Relaxed point defects in LiSrN (Pnma)

Each is one defect in a periodic cell, named by the atoms that it adds and removes. Nearby atoms may have rearranged, and its site needn't be the most stable one. Unless it was free, the lattice is the bulk crystal's, which may come from another functional.

N in place of one Li atom (Li15N17Sr16, charge -1, atomic moments summing to 0.7 μB), loosely relaxed in r2SCAN:
48
Lattice="0 7.5228 5.7797 0 7.5228 -5.7797 -9.1224 0 5.7797" pbc="T T T"
Sr -1.451 8.407 -3.026
N -5.308 6.53 -1.548
N -0.679 10.282 -1.365
N -0.752 2.755 -1.33
N -0.752 6.516 -1.308
Li -0.279 12.17 -0.465
Li -0.337 4.626 -0.441
Li -0.36 8.397 -0.42
Sr -3.062 10.345 -0.286
Sr -3.081 6.48 -0.036
Sr -5.929 8.416 0.139
Sr -6.004 4.832 0.315
N -8.376 8.388 1.293
N -3.544 8.524 1.292
N -3.645 4.459 1.508
N -3.818 12.14 1.614
Li -4.091 10.181 2.233
Li -4.217 14.029 2.448
Li -4.284 2.801 2.466
Sr -1.382 4.63 2.709
Sr -1.419 8.397 2.711
Sr -1.448 12.154 2.771
Sr -7.654 2.75 3.009
Li -4.637 7.929 3.037
Sr -7.617 10.262 2.976
Li -4.625 5.138 3.065
Sr -7.699 6.555 3.058
Li -4.875 0.847 3.328
Li -4.906 12.221 3.364
N -5.139 9.626 3.764
N -5.372 2.627 4.196
N -5.402 6.45 4.291
N -0.758 6.508 4.456
N -5.539 10.652 4.532
Li -0.328 8.392 5.306
Sr -3.123 6.507 5.642
Sr -3.146 10.199 5.591
Sr -5.988 4.547 5.814
Sr -5.991 8.368 5.885
Li -8.782 2.735 6.199
Li -8.725 6.506 6.2
Li -8.716 10.291 6.178
Li -8.821 14.057 6.24
N -8.309 4.623 7.069
N -8.307 8.382 7.085
N -8.385 12.189 7.12
N -3.793 8.333 7.331
Sr -7.628 6.51 8.8

N in place of one Sr atom (Li16N17Sr15, charge +1), loosely relaxed in r2SCAN:
48
Lattice="0 7.5228 5.7797 0 7.5228 -5.7797 -9.1224 0 5.7797" pbc="T T T"
Sr -1.491 8.462 -2.934
N -5.327 7.301 -1.496
N -0.712 2.872 -1.298
N -0.865 6.563 -1.203
N -0.864 10.368 -1.206
Li -0.317 0.944 -0.355
Li -0.33 4.709 -0.394
Li -0.376 8.465 -0.357
Li -0.327 12.223 -0.396
Sr -3.094 2.848 -0.216
Sr -3.149 6.698 -0.008
Sr -3.146 10.226 -0.006
Sr -6.077 4.864 0.154
Li -8.797 6.636 0.494
N -8.636 8.465 1.479
N -3.901 4.694 1.589
N -3.9 12.228 1.589
N -3.542 8.459 1.801
Li -4.23 2.838 2.249
Li -4.222 14.084 2.234
Li -4.159 6.683 2.501
Li -4.148 10.24 2.5
Sr -1.42 4.687 2.786
Sr -1.322 8.464 2.836
Sr -1.425 12.256 2.785
Sr -7.727 6.628 3.023
Sr -7.726 10.301 3.029
Sr -7.671 2.739 3.067
Li -4.346 0.936 3.18
Li -4.965 4.919 3.182
Li -4.965 11.995 3.178
Li -4.961 8.467 3.297
N -5.97 0.953 4.246
N -5.393 6.496 4.221
N -5.387 10.42 4.221
N -5.313 2.124 4.261
N -0.707 6.539 4.482
Sr -3.094 6.56 5.55
Sr -6.082 4.53 5.934
Sr -6.032 8.455 5.901
Li -8.799 2.772 6.273
Li -8.76 6.581 6.261
Li -8.761 10.348 6.257
N -8.275 4.72 7.149
N -8.313 8.465 7.108
N -8.274 12.207 7.147
N -3.758 8.455 7.198
Sr -7.668 6.668 8.849

N in place of one Sr atom (Li16N17Sr15, charge -1, atomic moments summing to 1.2 μB), loosely relaxed in r2SCAN:
48
Lattice="0 7.5228 5.7797 0 7.5228 -5.7797 -9.1224 0 5.7797" pbc="T T T"
Sr -1.51 8.449 -3.054
N -0.747 2.817 -1.407
N -0.791 10.335 -1.356
N -0.805 6.556 -1.347
Li -5.68 8.469 -0.774
Li -0.337 4.683 -0.509
Li -0.327 8.446 -0.499
Li -0.353 12.211 -0.502
Li -0.42 0.927 -0.425
Sr -3.173 10.257 -0.261
Sr -3.118 2.884 -0.195
Sr -3.172 6.607 -0.243
N -4.727 8.442 1.143
N -8.623 8.446 1.34
N -3.758 4.83 1.434
N -3.712 12.012 1.4
N -3.585 8.437 1.723
Li -4.302 6.515 2.405
Li -4.322 10.4 2.411
Li -4.376 2.421 2.503
Sr -1.459 4.681 2.684
Sr -1.434 12.218 2.668
Sr -1.336 8.453 2.766
Sr -7.665 6.592 2.878
Sr -7.669 10.297 2.875
Sr -7.634 2.797 2.974
Li -4.769 12.469 3.085
Li -4.845 4.599 3.191
Li -4.982 8.447 3.336
N -5.341 2.901 4.119
N -5.328 6.59 4.128
N -5.346 10.295 4.12
N -5.354 14.053 4.14
N -0.776 6.561 4.39
Sr -3.135 6.517 5.661
Sr -6.004 4.642 5.814
Sr -6.009 8.457 5.839
Sr -6.007 12.252 5.784
Li -8.77 2.761 6.132
Li -8.769 14.135 6.131
Li -8.794 6.555 6.169
Li -8.789 10.338 6.164
N -8.349 4.681 7.028
N -8.342 8.441 7.036
N -8.335 12.213 7.018
N -3.717 8.517 7.095
Li -4.507 7.41 8.461
Sr -7.666 6.562 8.762

N in place of one Sr atom (Li16N17Sr15, charge -3), loosely relaxed in r2SCAN:
48
Lattice="0 7.5228 5.7797 0 7.5228 -5.7797 -9.1224 0 5.7797" pbc="T T T"
Sr -1.537 8.552 -3.028
N -5.205 6.432 -1.551
N -0.917 2.8 -1.467
N -0.77 6.755 -1.391
N -0.787 10.406 -1.309
Li -5.325 8.116 -0.509
Li -0.31 8.5 -0.467
Li -0.378 12.246 -0.426
Li -0.469 1.182 -0.324
Sr -3.236 10.21 -0.193
Li -0.047 3.92 -0.06
Sr -3.017 6.476 -0.144
Li -7.297 9.153 0.282
N -8.581 8.375 1.426
N -3.712 12.034 1.447
N -3.764 4.644 1.51
N -3.682 8.299 1.466
Li -4.241 6.549 2.325
Li -4.309 10.292 2.332
Li -4.313 2.636 2.387
Sr -1.454 8.438 2.711
Li -4.453 14.869 2.708
Sr -1.467 4.725 2.786
Sr -1.439 12.288 2.792
Sr -7.702 6.592 2.941
Sr -7.753 10.365 2.893
Sr -7.659 2.811 3.028
Li -4.783 12.358 3.136
Li -4.938 8.4 3.157
Li -4.862 4.712 3.25
N -5.273 3.013 4.019
N -5.335 6.592 4.093
N -5.414 10.29 4.071
N -0.818 6.585 4.446
N -6.122 2.395 4.992
Sr -3.189 10.37 5.517
Sr -3.158 6.501 5.663
Sr -6.042 8.431 5.778
Sr -6.026 4.666 5.917
Sr -6.01 12.22 5.854
Li -8.837 6.486 6.133
Li -8.809 10.383 6.22
Li -8.867 14.189 6.173
N -8.328 8.519 7.063
N -3.765 8.502 7.075
N -8.379 12.241 7.063
N -8.309 4.898 7.259
Sr -7.636 6.751 8.88

N in place of one Sr atom (Li16N17Sr15, charge +2, atomic moments summing to 0.7 μB), relaxed in r2SCAN:
48
Lattice="0 7.5228 5.7797 0 7.5228 -5.7797 -9.1224 0 5.7797" pbc="T T T"
Sr -1.424 8.462 -2.985
N -5.355 7.303 -1.472
N -0.711 2.85 -1.27
N -0.849 6.583 -1.257
N -0.851 10.349 -1.258
Li -0.323 0.944 -0.425
Li -0.352 4.727 -0.407
Li -0.378 8.464 -0.378
Li -0.347 12.206 -0.406
Sr -3.103 2.846 -0.221
Sr -3.151 6.702 -0.015
Sr -3.151 10.22 -0.016
Sr -6.07 4.857 0.171
N -8.562 8.467 1.423
N -3.896 4.697 1.592
N -3.894 12.223 1.593
N -3.565 8.459 1.804
Li -4.179 2.838 2.268
Li -4.172 14.082 2.252
Li -4.195 6.679 2.483
Li -4.187 10.238 2.484
Sr -1.447 4.717 2.781
Sr -1.346 8.463 2.818
Sr -1.446 12.225 2.781
Sr -7.673 2.731 3.066
Sr -7.708 6.568 3.082
Sr -7.707 10.362 3.083
Li -4.366 0.935 3.202
Li -4.94 4.9 3.202
Li -4.94 12.012 3.197
Li -4.957 8.464 3.316
N -5.398 6.487 4.23
N -5.396 10.429 4.23
N -5.994 0.954 4.279
N -5.342 2.124 4.283
N -0.706 6.561 4.51
Sr -3.101 6.553 5.55
Sr -6.018 8.459 5.91
Sr -6.073 4.541 5.951
Li -8.811 2.842 6.254
Li -8.768 6.59 6.258
Li -8.77 10.34 6.255
Li -8.806 14.092 6.254
N -8.3 4.714 7.144
N -8.317 8.466 7.094
N -8.299 12.217 7.142
N -3.705 8.456 7.24
Sr -7.672 6.68 8.852

N in place of one Sr atom (Li16N17Sr15, charge -2, atomic moments summing to 0.7 μB), loosely relaxed in r2SCAN:
48
Lattice="0 7.5228 5.7797 0 7.5228 -5.7797 -9.1224 0 5.7797" pbc="T T T"
Sr -1.472 8.532 -3.067
N -0.875 2.77 -1.474
N -5.235 6.487 -1.481
N -0.76 6.731 -1.418
N -0.808 10.383 -1.333
Li -0.319 8.471 -0.485
Li -0.473 1.112 -0.369
Li -0.405 12.239 -0.428
Sr -3.013 6.459 -0.157
Sr -3.24 10.189 -0.208
Li -0.078 3.94 -0.081
Li -5.341 8.033 -0.109
N -8.488 8.361 1.371
N -3.728 12.01 1.432
N -3.762 4.64 1.514
N -3.763 8.292 1.454
Li -4.273 2.731 2.332
Li -4.228 6.551 2.333
Li -4.324 10.297 2.346
Sr -1.487 8.435 2.697
Sr -1.457 4.719 2.779
Sr -1.44 12.255 2.783
Sr -7.717 2.795 2.949
Sr -7.675 6.573 2.927
Sr -7.737 10.347 2.916
Li -4.765 12.426 3.138
Li -4.843 4.742 3.237
Li -4.949 8.392 3.178
N -5.319 3.057 3.957
N -5.319 6.553 4.148
N -5.406 10.276 4.092
N -0.83 6.593 4.448
N -6.01 2.378 4.895
Sr -3.178 10.357 5.506
Sr -3.148 6.524 5.719
Sr -6.037 8.443 5.79
Sr -6.016 12.202 5.84
Li -7.392 1.777 5.955
Sr -5.995 4.736 5.963
Li -8.829 6.461 6.11
Li -8.836 10.365 6.178
Li -8.818 14.162 6.158
N -8.346 8.496 7.052
N -3.771 8.546 7.146
N -8.391 12.218 7.051
N -8.254 4.851 7.216
Li -4.515 7.505 8.611
Sr -7.658 6.712 8.874

Li in place of one N atom (Li17N15Sr16, charge +2), relaxed in r2SCAN:
48
Lattice="0 7.5228 5.7797 0 7.5228 -5.7797 -9.1224 0 5.7797" pbc="T T T"
Li -0.491 8.432 -3.849
Sr -2.424 8.466 -2.109
N -5.185 6.64 -1.591
N -0.684 2.827 -1.374
N -0.759 6.634 -1.381
N -0.763 10.294 -1.375
Li -0.154 8.462 -0.599
Li -0.329 4.791 -0.522
Li -0.327 12.131 -0.515
Sr -3.025 2.773 -0.14
Sr -3.079 6.422 0.008
Sr -3.087 10.497 0.011
Sr -5.837 8.456 0.086
N -3.73 8.458 1.528
N -3.767 4.656 1.59
N -3.773 12.263 1.593
Li -4.217 2.843 2.384
Li -4.218 14.079 2.384
Li -4.212 6.556 2.491
Li -4.217 10.365 2.495
Sr -1.399 8.456 2.617
Sr -1.422 4.64 2.711
Sr -1.423 12.289 2.711
Sr -7.607 2.808 2.963
Sr -7.614 6.404 3.124
Sr -7.616 10.51 3.121
Li -5.061 0.935 3.215
Li -4.875 8.458 3.282
Li -4.791 4.658 3.358
Li -4.794 12.261 3.36
N -5.183 2.757 4.187
N -5.291 6.552 4.192
N -5.296 10.37 4.196
N -0.68 6.578 4.407
Li -0.328 8.464 5.06
Sr -3.028 6.626 5.638
Sr -5.954 4.704 5.911
Sr -5.932 8.458 5.859
Sr -5.951 12.215 5.916
Li -8.752 3.019 6.073
Li -8.742 13.9 6.063
Li -8.745 6.619 6.21
Li -8.744 10.303 6.209
N -8.33 4.732 7.027
N -8.254 8.462 7.034
N -8.329 12.191 7.026
N -3.717 8.458 7.323
Sr -7.612 6.589 8.741

Li in place of one N atom (Li17N15Sr16, charge +4), loosely relaxed in r2SCAN:
48
Lattice="0 7.5228 5.7797 0 7.5228 -5.7797 -9.1224 0 5.7797" pbc="T T T"
Sr -1.552 8.453 -3.056
N -5.352 6.58 -1.635
N -0.672 6.717 -1.381
N -0.678 10.2 -1.378
N -0.676 2.82 -1.287
Li -0.373 4.847 -0.521
Li -0.372 12.075 -0.52
Sr -3.121 6.445 -0.29
Sr -3.122 10.49 -0.289
Sr -3.084 2.804 -0.17
Sr -5.812 8.457 0.021
Li -1.229 8.464 0.04
N -3.547 8.464 1.281
N -3.732 4.671 1.523
N -3.729 12.251 1.527
Li -4.139 6.564 2.328
Li -4.139 10.352 2.331
Li -4.235 2.816 2.378
Li -4.233 14.101 2.378
Sr -1.432 4.734 2.661
Sr -1.43 12.207 2.658
Sr -1.494 8.456 2.755
Sr -7.633 2.729 2.933
Sr -7.553 6.234 3.124
Sr -7.559 10.69 3.135
Li -4.871 0.935 3.242
Li -4.864 8.458 3.248
Li -4.816 4.706 3.263
Li -4.82 12.215 3.259
N -5.349 2.813 4.143
N -5.252 6.6 4.086
N -5.259 10.308 4.084
N -0.672 6.579 4.49
Li -8.737 8.456 4.863
Li -0.408 8.458 5.098
Sr -3.08 6.597 5.617
Sr -5.921 8.449 5.847
Sr -5.937 4.722 5.884
Sr -5.938 12.197 5.875
Li -8.729 3.141 6.025
Li -8.722 13.777 6.023
Li -8.781 6.62 6.193
Li -8.785 10.297 6.193
N -8.316 4.746 7.026
N -8.483 8.458 6.954
N -8.31 12.169 7.02
N -3.796 8.462 7.309
Sr -7.633 6.664 8.714

Li in place of one N atom (Li17N15Sr16, charge -2, atomic moments summing to 0.7 μB), loosely relaxed in r2SCAN:
48
Lattice="0 7.5228 5.7797 0 7.5228 -5.7797 -9.1224 0 5.7797" pbc="T T T"
Sr -1.732 8.461 -2.798
N -5.2 6.585 -1.628
N -0.822 2.894 -1.404
N -0.813 6.59 -1.24
N -0.823 10.329 -1.237
Li -0.233 8.458 -0.523
Li -0.406 4.807 -0.446
Li -0.408 12.1 -0.443
Sr -3.089 2.803 -0.107
Sr -3.061 6.534 -0.079
Sr -3.064 10.382 -0.077
Sr -5.733 8.458 0.023
Sr -5.986 4.806 0.231
Li -8.092 8.46 1.443
N -3.756 4.698 1.592
N -3.699 8.455 1.574
N -3.759 12.222 1.589
Li -4.279 2.835 2.382
Li -4.276 14.087 2.379
Li -4.18 6.585 2.514
Li -4.203 10.332 2.516
Sr -1.431 4.624 2.728
Sr -1.437 8.464 2.683
Sr -1.437 12.287 2.73
Sr -7.645 2.748 3.064
Li -4.89 0.936 3.239
Li -5.142 8.455 3.177
Sr -7.628 6.283 3.25
Sr -7.588 10.661 3.276
Li -4.778 4.672 3.404
Li -4.774 12.251 3.404
N -5.201 2.813 4.155
N -5.275 6.465 4.264
N -5.266 10.463 4.285
N -0.818 6.511 4.354
Li -0.474 8.461 5.214
Sr -3.083 6.608 5.659
Sr -6.02 8.457 5.824
Sr -5.992 4.599 5.998
Li -8.83 3.039 6.141
Li -8.843 13.868 6.135
Li -8.8 6.624 6.289
Li -8.793 10.288 6.291
N -8.374 4.835 7.072
N -8.306 8.455 7.114
N -8.373 12.075 7.079
N -3.917 8.463 7.302
Sr -7.652 6.642 8.831

Li in place of one N atom (Li17N15Sr16, charge -4), loosely relaxed in r2SCAN:
48
Lattice="0 7.5228 5.7797 0 7.5228 -5.7797 -9.1224 0 5.7797" pbc="T T T"
Sr -1.708 8.468 -2.806
N -5.117 6.59 -1.659
N -0.882 2.943 -1.417
N -0.834 6.604 -1.224
N -0.833 10.317 -1.241
Li -0.218 8.462 -0.524
Li -0.409 12.108 -0.452
Li -0.413 4.818 -0.441
Sr -3.101 2.818 -0.122
Sr -3.061 6.548 -0.071
Sr -3.053 10.386 -0.062
Sr -5.716 8.439 -0.007
Sr -6.027 4.824 0.231
Li -7.977 8.433 1.434
N -3.772 4.705 1.571
N -3.672 8.471 1.606
N -3.776 12.215 1.578
Li -4.28 2.842 2.357
Li -4.264 14.081 2.35
Li -4.195 6.597 2.519
Li -4.213 10.328 2.51
Sr -1.448 4.615 2.719
Sr -1.43 8.474 2.726
Sr -1.452 12.305 2.736
Sr -7.636 2.713 3.11
Li -4.826 0.936 3.229
Li -5.18 8.462 3.16
Sr -7.613 10.657 3.25
Sr -7.605 6.217 3.267
Li -4.762 4.668 3.418
Li -4.771 12.251 3.402
N -5.153 2.809 4.127
N -5.26 6.44 4.293
N -0.893 6.472 4.325
N -5.278 10.465 4.275
Li -0.415 8.461 5.243
Sr -3.082 6.606 5.651
Sr -6.037 8.446 5.805
Sr -6.036 4.587 6.013
Li -8.84 3.019 6.123
Li -8.815 13.88 6.137
Li -8.813 6.637 6.307
Li -8.811 10.289 6.312
N -8.403 4.868 7.085
N -8.299 8.461 7.116
N -8.435 12.053 7.116
N -3.923 8.468 7.271
Sr -7.641 6.668 8.88

Li in place of one N atom (Li17N15Sr16, charge +3, atomic moments summing to 0.3 μB), relaxed in r2SCAN:
48
Lattice="0 7.5228 5.7797 0 7.5228 -5.7797 -9.1224 0 5.7797" pbc="T T T"
Sr -1.537 8.463 -3.035
N -5.338 6.58 -1.646
N -0.683 6.706 -1.367
N -0.68 10.212 -1.366
N -0.693 2.823 -1.298
Li -0.338 4.828 -0.528
Li -0.334 12.092 -0.527
Sr -3.117 6.432 -0.285
Sr -3.119 10.492 -0.288
Sr -3.08 2.806 -0.17
Sr -5.796 8.458 0.008
Li -1.25 8.465 0.1
N -3.509 8.463 1.286
N -3.74 4.672 1.514
N -3.741 12.25 1.513
Li -4.124 6.565 2.331
Li -4.123 10.352 2.33
Li -4.233 2.822 2.371
Li -4.233 14.097 2.371
Sr -1.424 4.72 2.668
Sr -1.423 12.193 2.665
Sr -1.46 8.463 2.803
Sr -7.64 2.76 2.941
Sr -7.568 6.345 3.044
Sr -7.569 10.568 3.04
Li -4.864 0.937 3.233
Li -4.839 4.708 3.246
Li -4.864 8.46 3.247
Li -4.837 12.21 3.245
N -5.337 2.816 4.134
N -5.261 6.606 4.077
N -5.262 10.312 4.077
N -0.692 6.575 4.479
Li -8.769 8.458 4.877
Li -0.36 8.46 5.187
Sr -3.081 6.594 5.609
Sr -5.927 8.456 5.843
Sr -5.962 4.73 5.852
Sr -5.96 12.188 5.851
Li -8.752 3.081 6.06
Li -8.75 13.84 6.058
Li -8.787 6.611 6.207
Li -8.784 10.307 6.205
N -8.318 4.737 7.032
N -8.476 8.46 6.958
N -8.314 12.182 7.028
N -3.79 8.462 7.298
Sr -7.639 6.635 8.723

Li in place of one N atom (Li17N15Sr16, charge -1, atomic moments summing to 0.3 μB), relaxed in r2SCAN:
48
Lattice="0 7.5228 5.7797 0 7.5228 -5.7797 -9.1224 0 5.7797" pbc="T T T"
Sr -1.756 8.465 -2.786
N -5.231 6.588 -1.615
N -0.809 2.885 -1.416
N -0.814 6.592 -1.228
N -0.805 10.331 -1.229
Li -0.228 8.458 -0.511
Li -0.418 4.809 -0.448
Li -0.402 12.112 -0.437
Sr -3.078 2.794 -0.111
Sr -3.073 6.525 -0.08
Sr -3.072 10.396 -0.075
Sr -5.747 8.456 0.029
Sr -5.97 4.787 0.22
Li -8.247 8.469 1.529
N -3.743 4.69 1.595
N -3.724 8.464 1.59
N -3.757 12.231 1.593
Li -4.27 2.828 2.388
Li -4.275 14.09 2.388
Li -4.188 6.575 2.509
Li -4.185 10.345 2.517
Sr -1.419 4.622 2.728
Sr -1.436 8.459 2.675
Sr -1.432 12.303 2.726
Sr -7.647 2.742 3.042
Li -4.91 0.939 3.239
Li -5.071 8.455 3.22
Sr -7.623 6.261 3.26
Sr -7.623 10.635 3.263
Li -4.779 4.67 3.393
Li -4.798 12.251 3.392
N -5.215 2.809 4.162
N -5.272 6.485 4.251
N -5.288 10.439 4.251
N -0.778 6.526 4.384
Li -0.462 8.473 5.183
Sr -3.069 6.612 5.669
Sr -6.023 8.466 5.827
Sr -5.962 4.607 5.976
Li -8.834 3.05 6.109
Li -8.805 13.87 6.129
Li -8.794 6.616 6.281
Li -8.791 10.295 6.288
N -8.334 4.812 7.057
N -8.306 8.455 7.104
N -8.349 12.092 7.074
N -3.914 8.457 7.304
Sr -7.651 6.638 8.81

Li in place of one N atom (Li17N15Sr16, charge -3, atomic moments summing to 0.3 μB), relaxed in r2SCAN:
48
Lattice="0 7.5228 5.7797 0 7.5228 -5.7797 -9.1224 0 5.7797" pbc="T T T"
Sr -1.691 8.462 -2.825
N -5.17 6.587 -1.645
N -0.873 2.932 -1.423
N -0.827 6.595 -1.217
N -0.824 10.326 -1.227
Li -0.204 8.459 -0.524
Li -0.433 4.806 -0.431
Li -0.429 12.104 -0.44
Sr -3.1 2.803 -0.123
Sr -3.064 6.551 -0.068
Sr -3.058 10.37 -0.057
Sr -5.71 8.461 -0.026
Sr -6.009 4.83 0.227
Li -7.986 8.452 1.431
N -3.774 4.702 1.58
N -3.689 8.458 1.619
N -3.775 12.219 1.587
Li -4.258 2.836 2.368
Li -4.265 14.083 2.366
Li -4.192 6.584 2.529
Li -4.216 10.331 2.524
Sr -1.448 4.602 2.725
Sr -1.43 8.466 2.71
Sr -1.448 12.304 2.729
Sr -7.638 2.718 3.092
Li -4.846 0.936 3.225
Li -5.166 8.452 3.161
Sr -7.63 6.271 3.275
Sr -7.611 10.634 3.276
Li -4.778 4.664 3.408
Li -4.784 12.256 3.406
N -5.151 2.804 4.137
N -5.288 6.44 4.286
N -0.876 6.468 4.327
N -5.289 10.483 4.292
Li -0.414 8.47 5.21
Sr -3.077 6.62 5.654
Sr -6.034 8.466 5.814
Sr -6.009 4.581 6.004
Li -8.818 3.02 6.115
Li -8.851 13.893 6.128
Li -8.809 6.622 6.305
Li -8.794 10.293 6.303
N -8.391 4.837 7.085
N -8.289 8.459 7.113
N -8.396 12.078 7.075
N -3.902 8.462 7.279
Sr -7.658 6.677 8.864

Sr in place of one N atom (Li16N15Sr17, charge +1), loosely relaxed in r2SCAN:
48
Lattice="0 7.5228 5.7797 0 7.5228 -5.7797 -9.1224 0 5.7797" pbc="T T T"
Sr -2.051 8.434 -2.91
N -0.603 10.278 -1.46
N -0.724 2.943 -1.365
N -0.625 6.671 -1.441
Li -0.377 4.79 -0.487
Li -0.319 12.151 -0.53
Li -0.434 0.968 -0.409
Li -0.618 8.476 -0.251
Sr -3.034 6.5 -0.166
Sr -3.041 10.404 -0.17
Sr -3.069 2.786 -0.133
Sr -5.833 8.449 0.079
Sr -5.923 4.731 0.2
N -3.662 8.44 1.411
N -3.724 4.683 1.551
N -3.757 12.202 1.555
Li -4.397 2.817 2.339
Li -4.427 14.058 2.331
Li -4.191 6.589 2.387
Li -4.217 10.304 2.388
Sr -1.382 4.653 2.648
Sr -1.412 12.278 2.643
Sr -1.508 8.473 2.772
Sr -7.71 2.613 2.977
Li -4.983 8.448 3.243
Sr -7.323 11.261 3.183
Li -4.997 0.916 3.279
Li -4.695 4.687 3.344
Sr -7.496 5.655 3.289
Sr -8.32 8.505 3.362
Li -4.638 12.21 3.393
N -5.318 2.857 4.14
N -5.316 6.577 4.125
N -5.355 14.006 4.149
N -5.245 10.321 4.196
N -0.758 6.506 4.397
Sr -3.085 6.596 5.617
Sr -6.026 8.449 5.835
Sr -5.915 4.644 5.945
Li -8.716 6.657 6.147
Li -8.701 10.304 6.138
Li -8.711 3.018 6.2
Li -8.817 13.938 6.223
N -8.299 4.9 6.959
N -8.457 8.484 7.031
N -8.31 12.082 6.975
N -4.08 8.43 7.309
Sr -7.735 6.786 8.762

Sr in place of one N atom (Li16N15Sr17, charge +3), loosely relaxed in r2SCAN:
48
Lattice="0 7.5228 5.7797 0 7.5228 -5.7797 -9.1224 0 5.7797" pbc="T T T"
Sr -1.541 8.465 -3.077
N -0.745 6.627 -1.382
N -0.738 10.311 -1.396
N -0.719 2.836 -1.321
Li -0.333 4.8 -0.562
Li -0.319 12.133 -0.565
Sr -3.144 6.444 -0.273
Sr -3.131 10.47 -0.277
Sr -3.056 2.847 -0.171
Sr -5.829 8.454 0.022
Li -1.22 8.439 0.056
N -3.531 8.458 1.298
N -3.784 4.686 1.528
N -3.788 12.226 1.527
Li -4.139 10.313 2.346
Li -4.226 2.841 2.39
Li -4.142 6.603 2.351
Li -4.227 14.075 2.388
Sr -1.452 4.713 2.67
Sr -1.455 12.21 2.668
Sr -1.494 8.463 2.839
Sr -7.502 6.112 2.932
Sr -7.505 10.799 2.916
Sr -7.665 2.71 2.957
Li -4.818 0.933 3.281
Li -4.824 4.706 3.262
Li -4.977 8.458 3.284
Li -4.825 12.207 3.265
N -5.347 2.834 4.113
N -5.304 6.638 4.138
N -5.315 10.28 4.143
N -5.352 14.087 4.11
N -0.709 6.571 4.459
Sr -8.211 8.469 4.551
Li -0.333 8.462 5.234
Sr -3.05 6.546 5.61
Sr -5.986 4.752 5.831
Sr -5.99 12.167 5.838
Sr -5.719 8.453 6.02
Li -8.779 3.043 6.077
Li -8.774 13.888 6.088
Li -8.883 6.554 6.273
Li -8.896 10.369 6.275
N -8.352 4.795 6.984
N -8.483 8.461 6.992
N -8.353 12.126 6.988
N -3.705 8.456 7.338
Sr -7.665 6.685 8.74

Sr in place of one N atom (Li16N15Sr17, charge +5), loosely relaxed in r2SCAN:
48
Lattice="0 7.5228 5.7797 0 7.5228 -5.7797 -9.1224 0 5.7797" pbc="T T T"
Sr -1.478 8.447 -3.181
N -0.675 6.645 -1.448
N -0.679 10.25 -1.447
N -0.678 2.803 -1.319
Li -0.474 4.81 -0.501
Li -0.472 12.093 -0.495
Li -0.932 8.464 -0.251
Sr -3.156 10.406 -0.252
Sr -3.075 2.853 -0.182
Sr -3.153 6.53 -0.245
Sr -5.949 8.472 0.085
Sr -5.924 4.68 0.177
N -3.74 8.472 1.378
N -3.751 12.239 1.546
N -3.695 0.95 1.618
N -3.753 4.704 1.554
Li -4.202 2.837 2.423
Li -4.261 6.603 2.364
Li -4.255 10.331 2.363
Li -4.196 14.102 2.424
Sr -1.564 8.445 2.65
Sr -1.466 4.714 2.66
Sr -1.464 12.215 2.651
Sr -7.674 2.588 2.889
Li -4.827 0.945 3.338
Li -4.795 4.701 3.318
Sr -7.543 5.63 3.297
Li -4.973 8.468 3.28
Sr -7.555 11.266 3.315
Li -4.794 12.24 3.31
N -5.419 2.856 4.146
N -5.41 14.088 4.146
N -5.401 6.653 4.158
N -5.393 10.281 4.156
Sr -7.955 8.436 4.3
N -0.677 6.574 4.462
Li -0.462 8.45 5.053
Sr -3.078 6.566 5.597
Li -8.696 3.136 6.023
Sr -5.928 4.714 5.967
Li -8.693 13.765 6.023
Sr -5.71 8.472 6.067
Li -8.805 6.569 6.174
Li -8.799 10.329 6.168
N -8.373 8.448 6.828
N -8.359 4.798 6.973
N -8.347 12.098 6.961
Sr -7.676 6.79 8.674

Sr in place of one N atom (Li16N15Sr17, charge +4, atomic moments summing to 0.3 μB), loosely relaxed in r2SCAN:
48
Lattice="0 7.5228 5.7797 0 7.5228 -5.7797 -9.1224 0 5.7797" pbc="T T T"
Sr -1.484 8.453 -3.128
N -0.706 6.637 -1.42
N -0.709 10.27 -1.419
N -0.699 2.81 -1.314
Li -0.372 4.804 -0.558
Li -0.373 12.105 -0.556
Sr -3.146 6.483 -0.256
Sr -3.149 10.448 -0.261
Sr -3.057 2.853 -0.167
Li -1.108 8.467 -0.087
Sr -5.88 8.462 0.053
N -3.633 8.467 1.333
N -3.78 4.7 1.543
N -3.779 12.232 1.538
Li -4.21 2.84 2.409
Li -4.194 6.607 2.356
Li -4.192 10.317 2.352
Li -4.208 14.088 2.41
Sr -1.467 4.718 2.668
Sr -1.465 12.201 2.663
Sr -1.526 8.454 2.754
Sr -7.675 2.674 2.933
Sr -7.518 5.962 3.037
Sr -7.523 10.952 3.05
Li -4.811 0.941 3.308
Li -4.815 4.703 3.286
Li -4.974 8.464 3.298
Li -4.812 12.223 3.283
N -5.378 2.837 4.128
N -5.376 14.094 4.127
N -5.336 6.649 4.161
N -5.332 10.277 4.163
N -0.699 6.577 4.461
Sr -8.098 8.448 4.503
Li -0.39 8.455 5.147
Sr -3.06 6.553 5.61
Sr -5.97 4.741 5.872
Sr -5.963 12.181 5.87
Li -8.75 13.823 6.048
Li -8.753 3.087 6.056
Sr -5.69 8.46 6.056
Li -8.874 6.555 6.24
Li -8.866 10.354 6.237
N -8.461 8.456 6.941
N -8.366 4.793 6.975
N -8.358 12.115 6.967
N -3.676 8.467 7.374
Sr -7.674 6.715 8.711
